Relaxed point defects in Li3GaN2 (Ia-3)

Each is one defect in a periodic cell, named by the atoms that it adds and removes. Nearby atoms may have rearranged, and its site needn't be the most stable one. Unless it was free, the lattice is the bulk crystal's, which may come from another functional.

One N vacancy (Ga16Li48N31, charge +3), loosely relaxed in r2SCAN:
95
Lattice="0 0 -9.5586 0 9.5586 0 9.5586 0 0" pbc="T T T"
N 7.217 7.415 -9.54
Li 1.404 3.701 -8.507
Ga 8.411 3.681 -8.457
Li 3.407 8.383 -8.496
Li 5.846 1.422 -8.399
Li 3.697 3.392 -8.378
Ga 3.656 5.9 -8.43
Li 6.18 5.945 -8.445
Li 8.493 6.15 -8.387
Ga 5.879 8.452 -8.414
Li 8.016 1.296 -8.328
Li 1.234 8.016 -8.267
Li 3.701 1.055 -8.159
Ga 1.313 1.315 -8.247
Li 5.936 3.689 -8.152
Li 1.165 5.846 -8.14
Li 8.263 8.323 -8.02
N 9.533 2.344 -7.419
N 4.782 7.175 -7.402
N 2.6 4.771 -7.186
N 7.398 4.778 -7.18
N 2.141 9.535 -7.219
N 6.966 9.554 -7.183
N 4.771 2.375 -6.963
N 0.005 7.18 -6.968
Li 8.383 1.067 -6.154
Li 1.185 3.697 -6.171
Li 5.945 5.866 -6.182
Li 3.613 8.441 -6.184
Ga 5.9 1.131 -5.908
Li 3.391 1.184 -5.866
Li 1.054 1.404 -5.861
Li 8.44 3.38 -5.949
Li 6.177 3.614 -5.871
Ga 3.652 3.651 -5.911
Li 1.412 5.936 -5.874
Ga 8.428 5.903 -5.906
Li 3.693 6.177 -5.949
Li 5.87 8.147 -5.94
Ga 1.106 8.411 -5.882
Li 8.137 8.395 -5.851
N 0.001 0 -4.783
N 4.78 -0.001 -4.784
N 7.175 2.161 -4.782
N 2.376 2.599 -4.791
N 0.001 4.779 -4.784
N 4.78 4.779 -4.784
N 7.185 6.958 -4.776
N 2.384 7.397 -4.785
Ga 8.453 1.147 -3.685
Li 1.423 1.163 -3.715
Li 8.148 3.622 -3.693
Ga 1.132 3.655 -3.662
Li 3.382 5.944 -3.697
Ga 5.908 5.907 -3.657
Li 8.506 8.153 -3.706
Ga 3.658 8.427 -3.659
Li 6.169 8.373 -3.701
Li 3.69 1.41 -3.627
Li 5.867 3.381 -3.619
Li 1.12 6.177 -3.618
Li 5.946 1.117 -3.384
Li 3.615 3.692 -3.386
Li 8.375 5.86 -3.397
Li 1.177 8.492 -3.413
N 9.555 2.378 -2.599
N 4.789 7.182 -2.604
N 2.595 0.004 -2.383
N 2.161 4.779 -2.387
N 6.96 4.786 -2.381
N 7.419 0.023 -2.349
N 4.778 2.382 -2.165
N 0.027 7.213 -2.149
Li 1.296 1.234 -1.546
Li 8.394 3.711 -1.426
Li 3.623 5.869 -1.416
Li 5.859 8.502 -1.407
Li 8.325 1.542 -1.3
Ga 8.247 8.242 -1.321
Ga 3.68 1.106 -1.151
Li 1.066 3.408 -1.18
Li 5.862 6.166 -1.189
Li 3.713 8.136 -1.168
Li 1.544 8.261 -1.239
Li 6.152 1.174 -1.072
Li 3.379 3.612 -1.122
Ga 5.904 3.657 -1.137
Ga 1.148 5.877 -1.11
Li 8.156 5.857 -1.06
N 4.78 -0.001 -0.004
N 2.341 2.143 -0.026
N 7.18 2.593 -0.001
N 0 4.779 -0.004
N 4.78 4.779 -0.005
N 2.38 6.964 -0.007

One N vacancy (Ga16Li48N31, charge -3), relaxed in r2SCAN:
95
Lattice="0 0 -9.5586 0 9.5586 0 9.5586 0 0" pbc="T T T"
N 7.141 2.63 -9.549
Ga 1.081 1.033 -8.652
Li 6.156 5.91 -8.455
Li 8.451 6.18 -8.461
Ga 5.922 8.409 -8.478
Li 3.36 8.459 -8.489
Li 8.128 1.209 -8.448
Li 5.848 1.368 -8.407
Li 3.713 3.425 -8.412
Li 1.413 3.531 -8.426
Ga 8.465 3.639 -8.406
Ga 3.651 5.92 -8.436
Li 1.151 8.129 -8.39
Li 3.529 1.144 -8.153
Li 5.972 3.664 -8.178
Li 1.166 5.843 -8.199
Li 8.355 8.428 -8.121
N 4.769 7.167 -7.364
N -0.001 2.474 -7.276
N 2.609 4.787 -7.158
N 7.366 4.794 -7.165
N 6.957 9.552 -7.151
N 2.238 0.008 -7.087
N 4.788 2.395 -6.951
N 0.011 7.181 -6.953
Li 8.431 1.132 -6.169
Li 5.945 5.883 -6.177
Li 3.627 8.449 -6.177
Li 1.135 1.403 -6.053
Li 1.153 3.697 -6.139
Li 5.892 8.171 -5.971
Ga 5.927 1.127 -5.901
Li 8.439 3.419 -5.916
Ga 3.644 3.646 -5.91
Li 6.169 3.626 -5.883
Ga 8.432 5.922 -5.925
Li 1.398 5.953 -5.892
Li 3.677 6.165 -5.938
Ga 1.169 8.46 -5.899
Li 3.4 1.147 -5.841
Li 8.177 8.418 -5.809
N 0.001 0 -4.783
N 4.78 0 -4.784
N 7.16 2.22 -4.789
N 2.406 2.603 -4.772
N 0 4.779 -4.784
N 4.78 4.779 -4.784
N 7.155 6.955 -4.795
N 2.399 7.338 -4.779
Li 1.383 1.14 -3.757
Ga 8.391 1.097 -3.669
Li 8.161 3.605 -3.676
Li 3.39 5.931 -3.685
Ga 5.916 5.912 -3.658
Li 1.121 6.139 -3.652
Ga 3.632 8.431 -3.667
Li 6.161 8.411 -3.727
Li 3.668 1.386 -3.597
Li 5.882 3.393 -3.63
Ga 1.127 3.636 -3.642
Li 8.424 8.155 -3.513
Li 5.933 1.109 -3.391
Li 3.614 3.674 -3.39
Li 8.406 5.861 -3.428
Li 1.129 8.426 -3.397
N 9.549 2.377 -2.612
N 4.771 7.162 -2.617
N 7.322 9.55 -2.481
N 2.603 0.006 -2.415
N 2.193 4.764 -2.402
N 6.951 4.77 -2.41
N 0.002 7.083 -2.291
N 4.791 2.39 -2.203
Li 1.207 1.133 -1.444
Li 8.394 3.713 -1.368
Li 3.587 5.892 -1.389
Li 6.03 8.413 -1.415
Li 8.41 1.427 -1.176
Ga 1.094 5.919 -1.162
Li 5.846 6.133 -1.156
Li 3.711 8.188 -1.16
Ga 3.638 1.148 -1.09
Li 6.201 1.097 -1.078
Li 1.109 3.38 -1.107
Li 3.403 3.647 -1.113
Ga 5.909 3.636 -1.132
Li 8.146 6.026 -1.142
Li 1.43 8.35 -1.118
Ga 8.477 8.524 -0.914
N 2.51 2.312 -0.003
N 0.001 4.779 -0.004
N 4.78 4.778 -0.005
N 2.418 6.928 -0.018
N 7.049 7.245 -0.006
N 4.78 9.558 -0.005

One N vacancy (Ga16Li48N31, charge -1), loosely relaxed in r2SCAN:
95
Lattice="0 0 -9.5586 0 9.5586 0 9.5586 0 0" pbc="T T T"
N 2.483 2.255 -9.553
Ga 1.098 1.089 -8.48
Li 6.155 5.922 -8.461
Ga 5.899 8.402 -8.458
Li 8.167 1.207 -8.426
Li 5.863 1.375 -8.407
Li 3.708 3.408 -8.397
Li 1.421 3.567 -8.432
Ga 8.455 3.655 -8.409
Ga 3.642 5.917 -8.433
Li 8.439 6.168 -8.433
Li 3.387 8.428 -8.445
Li 1.141 8.164 -8.348
Li 5.966 3.665 -8.168
Li 1.155 5.86 -8.185
Li 8.341 8.41 -8.164
Li 3.572 1.133 -8.145
N 4.767 7.166 -7.375
N 0.014 2.472 -7.316
N 2.608 4.792 -7.163
N 7.372 4.789 -7.171
N 6.968 9.553 -7.185
N 2.256 0.011 -7.087
N 4.795 2.398 -6.955
N 0.003 7.181 -6.97
Li 8.431 1.118 -6.176
Li 1.166 3.703 -6.157
Li 5.94 5.877 -6.184
Li 3.635 8.455 -6.16
Li 1.135 1.415 -6
Li 5.892 8.162 -5.969
Ga 5.921 1.129 -5.921
Li 3.409 1.165 -5.858
Li 8.458 3.401 -5.931
Li 6.181 3.617 -5.882
Ga 3.652 3.65 -5.913
Ga 8.429 5.915 -5.923
Li 1.396 5.963 -5.895
Li 3.681 6.178 -5.945
Li 8.182 8.403 -5.861
Ga 1.157 8.454 -5.906
N 0.001 -0.001 -4.783
N 4.78 -0.001 -4.784
N 7.168 2.187 -4.795
N 2.4 2.607 -4.771
N 0.001 4.779 -4.784
N 4.78 4.779 -4.784
N 7.16 6.95 -4.796
N 2.391 7.371 -4.772
Ga 8.403 1.103 -3.662
Li 1.378 1.155 -3.705
Li 8.164 3.594 -3.672
Li 3.379 5.94 -3.686
Ga 5.908 5.907 -3.655
Li 6.151 8.392 -3.71
Li 3.668 1.395 -3.598
Li 5.879 3.379 -3.623
Ga 1.131 3.642 -3.643
Li 1.101 6.157 -3.636
Li 8.425 8.142 -3.567
Ga 3.638 8.429 -3.647
Li 5.925 1.102 -3.407
Li 3.62 3.681 -3.384
Li 8.393 5.854 -3.41
Li 1.13 8.44 -3.39
N 9.556 2.376 -2.597
N 4.765 7.16 -2.612
N 7.304 9.547 -2.48
N 2.592 0.005 -2.381
N 2.189 4.769 -2.396
N 6.951 4.766 -2.404
N 9.545 7.086 -2.251
N 4.793 2.392 -2.193
Li 1.22 1.149 -1.402
Li 8.403 3.697 -1.382
Li 3.593 5.892 -1.399
Li 5.988 8.424 -1.422
Li 8.42 1.393 -1.218
Ga 1.104 5.902 -1.159
Li 5.851 6.149 -1.17
Li 3.695 8.182 -1.16
Li 6.173 1.129 -1.123
Ga 3.661 1.156 -1.11
Li 1.12 3.391 -1.135
Li 3.405 3.635 -1.107
Ga 5.918 3.639 -1.135
Li 8.138 5.99 -1.136
Li 1.392 8.351 -1.141
Ga 8.461 8.469 -1.087
N 4.78 -0.001 -0.005
N 7.183 2.591 -0.002
N 0.001 4.779 -0.004
N 4.78 4.778 -0.005
N 2.375 6.966 -0.007
N 7.076 7.302 -0.015

One Ga vacancy (Ga15Li48N32, charge -3), loosely relaxed in r2SCAN:
95
Lattice="0 0 -9.5586 0 9.5586 0 9.5586 0 0" pbc="T T T"
Li 3.679 3.384 -8.456
Li 6.164 5.954 -8.461
Li 8.587 1.199 -8.449
Li 5.873 1.375 -8.396
Li 1.326 3.153 -8.447
Ga 8.426 3.668 -8.365
Ga 3.642 5.902 -8.433
Li 8.453 6.201 -8.407
Li 3.403 8.393 -8.384
Ga 5.912 8.428 -8.445
Li 1.116 8.583 -8.363
Li 3.149 1.114 -8.241
Li 5.947 3.677 -8.18
Li 1.166 5.872 -8.185
Li 8.399 8.482 -8.222
N 4.798 7.146 -7.376
N 9.435 2.529 -7.247
N 2.615 4.786 -7.152
N 7.317 4.843 -7.162
N 6.952 9.534 -7.152
N 2.319 9.435 -7.034
N 4.792 2.408 -6.947
N 9.554 7.169 -6.937
Li 1.119 1.325 -6.408
Li 8.397 1.175 -6.163
Li 1.106 3.676 -6.175
Li 5.931 5.89 -6.177
Li 3.663 8.406 -6.124
Li 5.917 8.168 -5.956
Li 3.391 1.104 -5.887
Ga 5.907 1.127 -5.92
Li 8.407 3.435 -5.899
Ga 3.638 3.634 -5.926
Li 6.154 3.623 -5.889
Li 1.382 5.945 -5.883
Ga 8.415 5.935 -5.919
Li 3.672 6.152 -5.937
Ga 1.195 8.427 -5.895
Li 8.206 8.416 -5.906
N 7.147 2.184 -4.765
N 2.411 2.613 -4.773
N 4.784 4.782 -4.778
N 9.538 4.804 -4.756
N 7.155 6.964 -4.775
N 4.809 9.538 -4.757
N 9.531 9.516 -4.763
N 2.399 7.321 -4.718
Ga 8.43 1.115 -3.651
Li 1.378 1.164 -3.687
Ga 1.129 3.64 -3.657
Li 3.385 5.931 -3.672
Li 6.167 8.393 -3.691
Li 3.681 1.381 -3.616
Li 5.892 3.383 -3.63
Li 8.17 3.604 -3.645
Ga 5.913 5.91 -3.648
Li 1.101 6.163 -3.607
Li 8.449 8.153 -3.629
Ga 3.646 8.414 -3.626
Li 5.956 1.1 -3.397
Li 3.627 3.671 -3.407
Li 8.395 5.87 -3.396
Li 1.155 8.454 -3.359
N 9.536 2.408 -2.611
N 4.787 7.154 -2.596
N 2.188 4.794 -2.414
N 6.968 4.784 -2.406
N 7.339 9.532 -2.437
N 2.629 9.553 -2.39
N 4.848 2.398 -2.24
N 9.534 7.122 -2.22
Li 8.419 3.653 -1.355
Li 3.608 5.916 -1.393
Li 5.931 8.447 -1.407
Li 8.487 1.337 -1.165
Li 1.177 3.396 -1.168
Li 3.438 3.663 -1.154
Li 5.872 6.164 -1.168
Ga 8.408 8.408 -1.152
Ga 3.672 1.196 -1.135
Li 6.207 1.152 -1.106
Ga 5.938 3.644 -1.146
Ga 1.117 5.908 -1.131
Li 8.155 5.931 -1.112
Li 3.656 8.207 -1.142
Li 1.337 8.394 -1.078
Li 1.204 1.109 -0.975
N 2.532 2.313 -0.128
N 9.477 9.477 -0.083
N 7.173 2.623 -0.008
N 4.807 4.805 -0.023
N 9.516 4.797 -0.029
N 2.411 6.95 -0.026
N 7.122 7.339 -0.028
N 4.801 9.532 -0.045

One interstitial Ga atom (Ga17Li48N32, charge +3), relaxed in r2SCAN:
97
Lattice="0 0 -9.5586 0 9.5586 0 9.5586 0 0" pbc="T T T"
N 2.384 2.187 -9.552
N 7.154 2.633 -9.544
N 2.403 6.965 -9.529
N 7.198 7.378 -9.401
Li 6.13 5.794 -8.681
Ga 5.785 8.551 -8.552
Li 8.14 1.242 -8.479
Li 1.409 3.618 -8.461
Ga 8.445 3.669 -8.455
Li 8.674 6.132 -8.549
Li 3.306 8.439 -8.515
Ga 1.121 1.153 -8.44
Li 5.823 1.471 -8.433
Li 3.677 3.379 -8.4
Ga 3.668 5.885 -8.448
Li 1.113 8.168 -8.408
Li 3.577 1.123 -8.175
Li 5.93 3.66 -8.174
Li 8.545 8.68 -8.2
Li 1.244 5.865 -8.143
N 9.526 2.405 -7.376
N 4.94 7.135 -7.379
N 2.636 4.795 -7.158
N 7.377 4.943 -7.203
Ga 7.165 7.165 -7.173
N 2.142 9.543 -7.182
N 6.958 9.398 -7.137
N 4.81 2.375 -6.964
N 9.396 7.202 -6.961
Li 8.405 1.119 -6.166
Li 1.2 3.656 -6.165
Li 3.535 8.473 -6.196
Li 5.789 5.657 -6.138
Ga 5.89 1.111 -5.886
Li 3.368 1.162 -5.88
Li 1.099 1.4 -5.94
Li 8.513 3.31 -5.907
Li 6.195 3.538 -5.861
Ga 3.656 3.626 -5.9
Li 3.664 6.17 -5.932
Ga 1.11 8.452 -5.893
Ga 8.553 5.787 -5.787
Li 1.472 5.898 -5.824
Li 5.666 8.208 -5.793
Li 8.206 8.541 -5.666
N 7.137 6.959 -4.942
N 0.016 0.008 -4.75
N 4.746 0.016 -4.775
N 7.181 2.147 -4.797
N 2.394 2.591 -4.789
N 4.771 4.751 -4.765
N 2.375 7.373 -4.812
N 0.054 4.729 -4.73
Li 1.413 1.143 -3.685
Li 8.175 3.581 -3.657
Li 3.375 5.934 -3.682
Ga 5.886 5.891 -3.671
Ga 3.626 8.437 -3.658
Li 6.166 8.405 -3.662
Ga 8.439 1.124 -3.626
Li 3.681 1.41 -3.64
Li 5.875 3.365 -3.622
Ga 1.176 3.604 -3.605
Li 1.124 6.167 -3.58
Li 8.476 8.15 -3.536
Li 5.939 1.104 -3.378
Li 3.638 3.685 -3.365
Li 1.159 8.457 -3.37
Li 8.434 5.82 -3.313
N 9.552 2.385 -2.592
N 4.798 7.183 -2.634
N 2.188 4.787 -2.386
N 6.962 4.808 -2.405
N 2.589 9.55 -2.396
N 7.373 9.529 -2.377
N 4.784 2.393 -2.19
N 9.538 7.155 -2.148
Li 5.905 8.515 -1.468
Li 1.139 1.094 -1.416
Li 8.397 3.675 -1.404
Li 3.618 5.88 -1.412
Ga 3.601 1.175 -1.177
Li 8.46 1.413 -1.16
Ga 5.897 3.654 -1.156
Li 5.859 6.187 -1.248
Li 3.655 8.171 -1.202
Li 6.161 1.197 -1.125
Li 1.096 3.369 -1.142
Li 3.364 3.636 -1.097
Ga 1.152 5.9 -1.125
Li 8.169 5.933 -1.12
Li 1.403 8.403 -1.1
Ga 8.451 8.446 -1.111
N 4.724 0.049 -0.051
N 0.005 0.028 -0.016
N 0.031 4.763 -0.007
N 4.76 4.77 -0.033

One interstitial Ga atom (Ga17Li48N32, charge +1), loosely relaxed in r2SCAN:
97
Lattice="0 0 -9.5586 0 9.5586 0 9.5586 0 0" pbc="T T T"
N 4.749 0.023 -9.556
N 0.031 4.79 -9.552
N 4.781 4.794 -9.553
N 0.038 0.034 -9.535
N 2.403 2.205 -9.539
N 7.175 2.644 -9.54
N 2.413 6.978 -9.531
N 7.191 7.374 -9.467
Li 6.16 5.877 -8.557
Li 8.187 1.23 -8.523
Li 8.583 6.163 -8.47
Li 3.371 8.423 -8.465
Ga 5.874 8.501 -8.482
Ga 1.15 1.165 -8.413
Li 5.898 1.445 -8.354
Li 3.692 3.404 -8.374
Li 1.411 3.64 -8.445
Ga 8.444 3.689 -8.426
Ga 3.674 5.925 -8.413
Li 1.135 8.181 -8.398
Li 3.625 1.122 -8.152
Li 5.955 3.679 -8.15
Li 1.222 5.892 -8.134
Li 8.529 8.613 -8.108
N 0.02 2.447 -7.372
N 4.861 7.175 -7.355
N 7.012 0.053 -7.283
N 2.162 0.007 -7.169
N 7.401 4.862 -7.188
N 2.631 4.804 -7.148
Li 7.182 7.173 -7.137
N 9.518 7.182 -6.961
N 4.805 2.396 -6.927
Li 8.39 1.35 -6.244
Li 1.198 3.684 -6.152
Li 3.512 8.514 -6.177
Li 5.888 5.729 -6.132
Li 3.367 1.196 -5.868
Li 1.118 1.402 -5.939
Li 8.482 3.459 -5.917
Li 6.188 3.589 -5.861
Ga 3.659 3.65 -5.887
Ga 8.526 5.861 -5.865
Li 3.673 6.186 -5.929
Ga 1.109 8.419 -5.921
Ga 5.911 1.118 -5.827
Li 1.454 5.932 -5.835
Li 5.564 8.097 -5.747
Ga 7.742 8.855 -5.382
N 0.049 0.029 -4.777
N 4.643 0.061 -4.775
N 7.184 2.292 -4.762
N 2.386 2.618 -4.766
N 7.174 6.847 -4.842
N 2.372 7.381 -4.776
N 0.052 4.796 -4.747
N 4.756 4.793 -4.75
Li 1.394 1.182 -3.664
Li 8.178 3.652 -3.656
Li 3.373 5.957 -3.669
Ga 8.382 1.174 -3.608
Li 3.652 1.425 -3.61
Li 5.883 3.405 -3.599
Ga 1.157 3.653 -3.618
Ga 5.891 5.898 -3.624
Li 1.113 6.184 -3.577
Ga 3.607 8.457 -3.632
Li 6.151 8.468 -3.611
Li 3.629 3.703 -3.352
Li 8.406 5.863 -3.356
Li 8.457 8.153 -3.375
Li 1.157 8.47 -3.37
Li 5.927 1.123 -3.337
N 0.004 2.405 -2.586
N 4.795 7.204 -2.606
N 2.575 0.011 -2.364
N 2.191 4.8 -2.367
N 6.964 4.818 -2.364
N 7.387 0.032 -2.274
N 4.783 2.41 -2.16
N 9.554 7.185 -2.122
Li 1.156 1.11 -1.384
Li 8.4 3.697 -1.383
Li 3.627 5.898 -1.382
Li 5.942 8.499 -1.387
Li 8.469 1.422 -1.155
Li 5.887 6.203 -1.176
Li 3.668 8.188 -1.165
Ga 3.634 1.159 -1.13
Li 1.108 3.397 -1.136
Li 3.383 3.642 -1.074
Ga 5.915 3.67 -1.12
Ga 1.152 5.926 -1.105
Li 8.174 5.961 -1.096
Li 1.399 8.417 -1.082
Li 6.174 1.198 -1.049
Ga 8.434 8.459 -1.022

Li in place of one Ga atom (Ga15Li49N32, charge -2), loosely relaxed in r2SCAN:
96
Lattice="0 0 -9.5586 0 9.5586 0 9.5586 0 0" pbc="T T T"
Li 1.111 1.11 -8.452
Li 8.309 1.182 -8.456
Li 6.172 5.949 -8.462
Li 5.871 1.383 -8.398
Li 1.377 3.429 -8.446
Li 3.677 3.378 -8.437
Ga 8.443 3.643 -8.381
Ga 3.646 5.907 -8.431
Li 8.451 6.184 -8.402
Li 1.111 8.31 -8.378
Li 3.383 8.409 -8.422
Ga 5.912 8.427 -8.441
Li 3.432 1.113 -8.188
Li 5.951 3.679 -8.177
Li 1.164 5.87 -8.177
Li 8.413 8.483 -8.193
N 4.792 7.152 -7.379
N 9.493 2.458 -7.316
N 2.606 4.78 -7.166
N 7.342 4.815 -7.167
N 6.958 9.549 -7.164
N 2.253 9.493 -7.103
N 4.784 2.394 -6.957
N -0.001 7.163 -6.948
Li 8.415 1.136 -6.183
Li 1.125 3.673 -6.182
Li 5.938 5.881 -6.18
Li 3.636 8.433 -6.16
Li 1.119 1.374 -6.133
Li 5.901 8.165 -5.955
Li 3.384 1.123 -5.888
Ga 5.912 1.127 -5.917
Li 8.436 3.4 -5.928
Ga 3.641 3.638 -5.923
Li 6.168 3.617 -5.887
Li 1.386 5.949 -5.881
Ga 8.421 5.918 -5.917
Li 3.676 6.165 -5.943
Ga 1.183 8.441 -5.921
Li 8.194 8.4 -5.892
N 7.155 2.182 -4.773
N 2.398 2.603 -4.781
N 4.781 4.778 -4.782
N 9.547 4.791 -4.764
N 7.162 6.96 -4.778
N 4.801 9.544 -4.769
N 9.551 9.537 -4.772
N 2.397 7.343 -4.745
Ga 8.428 1.118 -3.652
Li 1.387 1.162 -3.692
Ga 1.131 3.643 -3.652
Li 8.168 3.605 -3.663
Li 3.382 5.935 -3.679
Ga 5.912 5.908 -3.651
Li 6.173 8.392 -3.688
Li 3.683 1.383 -3.612
Li 5.885 3.38 -3.626
Li 1.102 6.169 -3.61
Li 8.456 8.158 -3.613
Ga 3.647 8.42 -3.641
Li 5.953 1.099 -3.391
Li 3.622 3.673 -3.395
Li 8.395 5.872 -3.391
Li 1.161 8.45 -3.376
N 9.553 2.395 -2.607
N 4.785 7.16 -2.601
N 2.186 4.786 -2.408
N 6.964 4.782 -2.4
N 7.357 9.543 -2.423
N 2.616 9.557 -2.397
N 4.822 2.395 -2.219
N 9.545 7.137 -2.204
Li 8.404 3.668 -1.369
Li 3.609 5.898 -1.396
Li 5.948 8.453 -1.403
Li 1.188 1.103 -1.252
Li 8.488 1.367 -1.152
Li 1.141 3.375 -1.15
Li 5.876 6.168 -1.169
Li 3.67 8.193 -1.158
Ga 3.647 1.18 -1.122
Li 6.19 1.157 -1.11
Li 3.404 3.632 -1.126
Ga 5.922 3.644 -1.141
Ga 1.122 5.905 -1.135
Li 8.16 5.947 -1.106
Li 1.369 8.406 -1.078
Ga 8.429 8.429 -1.133
N 2.464 2.244 -0.067
N 7.167 2.612 -0.005
N 4.795 4.797 -0.015
N 9.54 4.788 -0.013
N 2.399 6.952 -0.011
N 7.139 7.355 -0.017
N 4.792 9.549 -0.023
N 9.514 9.512 -0.048

Ga in place of one Li atom (Ga17Li47N32, charge +2), loosely relaxed in r2SCAN:
96
Lattice="0 0 -9.5586 0 9.5586 0 9.5586 0 0" pbc="T T T"
N 2.382 6.96 -9.555
N 7.167 7.37 -9.553
N 4.759 0.013 -9.547
N 2.348 2.221 -9.505
N 0.125 4.702 -9.48
Li 8.133 1.13 -8.512
Ga 3.676 5.93 -8.481
Li 6.182 5.956 -8.46
Li 3.376 8.394 -8.456
Ga 1.119 1.015 -8.424
Li 5.875 1.395 -8.383
Li 3.825 3.354 -8.419
Ga 1.419 3.618 -8.434
Ga 8.321 3.645 -8.426
Li 8.46 6.181 -8.363
Li 1.08 8.15 -8.394
Ga 5.905 8.429 -8.429
Li 8.379 8.446 -8.152
Li 3.619 1.082 -8.135
Li 5.932 3.696 -8.145
Li 1.188 6.015 -8.147
N 0.094 2.473 -7.426
N 4.762 7.155 -7.386
N 6.96 0.006 -7.182
N 2.557 4.709 -7.248
N 7.373 4.781 -7.174
N 2.172 9.545 -7.165
N 4.781 2.383 -6.963
N -0.001 7.164 -6.96
Li 8.392 1.095 -6.167
Li 5.938 5.872 -6.183
Li 3.604 8.45 -6.175
Li 1.165 3.682 -6.036
Li 3.389 1.14 -5.865
Ga 5.914 1.122 -5.906
Li 1.124 1.379 -5.93
Li 8.455 3.407 -5.93
Ga 3.669 3.597 -5.893
Li 6.183 3.61 -5.872
Ga 8.425 5.918 -5.899
Li 1.369 5.95 -5.866
Li 3.694 6.192 -5.934
Li 5.871 8.156 -5.942
Ga 1.118 8.417 -5.897
Li 8.15 8.394 -5.879
N 0.002 0.009 -4.791
N 4.773 0.001 -4.783
N 7.18 2.179 -4.795
N 2.379 2.603 -4.784
N 0 4.777 -4.781
N 4.755 4.781 -4.804
N 7.163 6.947 -4.784
N 2.384 7.375 -4.781
Ga 8.429 1.126 -3.657
Li 1.395 1.169 -3.677
Li 8.155 3.608 -3.683
Li 3.367 5.947 -3.69
Ga 5.9 5.909 -3.655
Ga 3.652 8.428 -3.651
Li 6.176 8.388 -3.686
Li 3.675 1.401 -3.622
Li 5.871 3.371 -3.625
Ga 1.12 3.651 -3.643
Li 1.087 6.179 -3.619
Li 8.457 8.154 -3.616
Li 5.947 1.091 -3.382
Li 3.606 3.69 -3.388
Li 8.382 5.867 -3.387
Li 1.162 8.46 -3.378
N 0 2.386 -2.601
N 4.773 7.165 -2.605
N 2.592 0.013 -2.373
N 2.175 4.769 -2.384
N 6.958 4.773 -2.386
N 7.387 9.556 -2.388
N 4.767 2.399 -2.172
N 9.548 7.143 -2.157
Li 1.142 1.083 -1.413
Li 8.386 3.639 -1.422
Li 3.633 5.876 -1.427
Li 5.935 8.46 -1.408
Li 1.112 3.365 -1.271
Ga 3.686 1.114 -1.16
Li 8.461 1.383 -1.189
Ga 1.163 5.926 -1.154
Li 5.877 6.181 -1.173
Li 3.672 8.156 -1.168
Li 6.184 1.161 -1.1
Li 3.401 3.623 -1.128
Ga 5.908 3.654 -1.142
Li 8.146 5.957 -1.115
Li 1.394 8.396 -1.095
Ga 8.411 8.415 -1.133
N 7.165 2.596 -0.007
N 4.78 4.767 -0.002
N 9.546 9.549 -0.003
